Relaxed point defects in Ag2CdSnSeS3 (Cm)

Each is one defect in a periodic cell, named by the atoms that it adds and removes. Nearby atoms may have rearranged, and its site needn't be the most stable one. Unless it was free, the lattice is the bulk crystal's, which may come from another functional.

Pt in place of one Ag atom (Ag11Cd6PtS18Se6Sn6, charge -1), relaxed in r2SCAN+rVV10:
48
Lattice="8.1808 -4.0459 -5.9978 -8.2478 4.0459 -6.0034 8.2143 8.0919 0.0028" pbc="T T T"
S 2.21 2.143 -10.662
S 6.15 6.147 -10.552
Cd 1.94 0.019 -9.204
Sn 1.94 4.03 -9.126
Cd 6.087 4.038 -9.107
Sn 6.06 8.092 -9.097
S 4.086 0.086 -7.789
Se -4.153 3.938 -7.668
S 8.222 3.947 -7.662
S 4.089 8.013 -7.675
Se 12.236 3.988 -7.593
S 0.043 4.081 -7.601
Se 3.957 4.093 -7.546
Se -0.146 8.144 -7.549
Se 8.074 8.122 -7.534
Se 7.985 -0.512 -7.228
Ag -3.964 6.137 -6.272
Ag 3.948 -1.834 -6.246
Ag 8.246 1.877 -6.232
Ag 8.216 5.89 -6.078
Ag -0.045 10.421 -6.118
Ag 4.162 1.897 -6.037
Ag -0.032 5.985 -5.968
Ag 4.018 9.915 -6.022
Ag 12.318 1.855 -5.947
Ag 0.003 2.198 -5.92
Ag 4.027 6.195 -5.905
Pt 8.218 -1.84 -4.926
S 5.964 -2.147 -4.651
S 10.202 1.938 -4.58
S 2.096 1.952 -4.555
S -2.139 2.126 -4.596
S 6.218 2.127 -4.606
S -2.121 6.008 -4.572
S 6.164 5.998 -4.588
S 10.26 6.123 -4.599
S 1.958 9.977 -4.568
S 1.982 6.045 -4.455
Cd 6.316 -0.025 -3.217
Sn 2.016 -0.022 -3.136
Cd 10.232 4.032 -3.126
Sn -1.989 4.054 -3.062
Sn 6.113 4.054 -3.137
Sn 2.001 8.048 -3.093
Cd 6.253 8.123 -3.14
Cd 1.843 3.945 -2.908
S 0.117 0.167 -1.692
S 4.144 4.099 -1.728

Pt in place of one Ag atom (Ag11Cd6PtS18Se6Sn6, atomic moments summing to 0.8 μB), relaxed in r2SCAN+rVV10:
48
Lattice="8.1808 -4.0459 -5.9978 -8.2478 4.0459 -6.0034 8.2143 8.0919 0.0028" pbc="T T T"
S 1.805 2.175 -10.628
S 6.039 6.171 -10.467
Cd 1.949 0.072 -9.196
Sn 2.039 4.026 -9.102
Cd 6.164 4.031 -9.059
Sn 6.078 8.132 -9.028
S 4.061 0.027 -7.721
S 8.247 3.946 -7.588
S 0.109 4.095 -7.625
Se 12.22 4.052 -7.572
S 4.101 8.14 -7.627
Se -4.121 4.082 -7.549
Se 4.026 4.087 -7.517
Se 8.099 8.063 -7.494
Se -0.146 8.274 -7.48
Se 8.01 -0.357 -7.376
Pt 7.558 -2.679 -6.347
Ag 4.206 -1.848 -6.061
Ag 8.243 1.942 -6.065
Ag 0.004 6.047 -6.056
Ag 4.17 1.887 -6.031
Ag 12.275 1.884 -6.003
Ag 0.013 2.175 -6.002
Ag 8.241 5.869 -5.962
Ag 3.986 6.256 -5.955
Ag 3.928 10.027 -5.958
Ag -0.266 10.63 -6.024
Ag -4.194 6.198 -5.845
S 6.226 -2.07 -4.557
S 2.095 1.997 -4.586
S -2.121 2.178 -4.641
S 6.113 5.951 -4.6
S 10.346 6.15 -4.592
S 1.87 10.016 -4.551
S 10.24 1.967 -4.507
S 6.192 2.146 -4.54
S -2.035 5.975 -4.521
S 1.97 6.099 -4.456
Cd 6.06 8.133 -3.275
Sn 2.192 0.029 -3.18
Cd 6.297 0.061 -3.089
Sn -2.109 4.026 -3.065
Sn 6.108 4.073 -3.059
Cd 10.232 4.077 -3.07
Sn 1.986 8.093 -3.067
Cd 2.005 3.995 -2.976
S 0.073 -0.029 -1.964
S 4.164 4 -1.609

Pt in place of one Ag atom (Ag11Cd6PtS18Se6Sn6, charge +2, atomic moments summing to 0.8 μB), loosely relaxed in r2SCAN+rVV10:
48
Lattice="8.1808 -4.0459 -5.9978 -8.2478 4.0459 -6.0034 8.2143 8.0919 0.0028" pbc="T T T"
S 1.74 2.038 -10.707
S 6.146 6.205 -10.529
Cd 1.987 -0.041 -9.151
Sn 1.926 3.988 -9.143
Cd 6.113 4.04 -9.127
Sn 6.121 8.122 -9.026
S 4.077 -0.002 -7.655
S 8.202 3.927 -7.654
S 4.128 8.089 -7.658
Se 3.958 4.048 -7.606
S 0.058 4.119 -7.604
Se -4.19 3.999 -7.508
Se 12.196 4.046 -7.544
Se 8.126 8.072 -7.481
Se -0.123 8.29 -7.435
Se 8.028 -0.269 -7.302
Pt 7.896 -2.514 -6.154
Ag -0.202 10.683 -6.135
Ag 4.245 -1.904 -5.98
Ag 4.182 1.929 -6.03
Ag 12.341 1.906 -5.959
Ag 8.24 2.089 -6.005
Ag 0.035 2.185 -6.011
Ag 8.235 5.841 -6.021
Ag 0.003 6.031 -5.972
Ag 4.064 6.189 -5.985
Ag -4.197 6.137 -5.884
Ag 4.003 9.918 -5.938
S 2.101 1.986 -4.586
S -2.076 2.14 -4.616
S 6.155 5.955 -4.579
S 10.328 6.102 -4.612
S 1.897 9.982 -4.589
S 6.289 -2.008 -4.527
S 10.259 1.925 -4.54
S 6.169 2.164 -4.511
S -2.087 5.932 -4.523
S 2.027 6.068 -4.473
Sn 2.222 -0.004 -3.233
Cd 6.025 8.105 -3.247
Sn -2.139 3.982 -3.053
Cd 10.237 4.028 -3.067
Sn 1.986 8.069 -3.091
Cd 6.219 0.119 -3.019
Cd 2.059 3.977 -2.974
Sn 6.112 4.083 -3.02
S 0.122 0.157 -1.897
S 4.177 4.006 -1.555
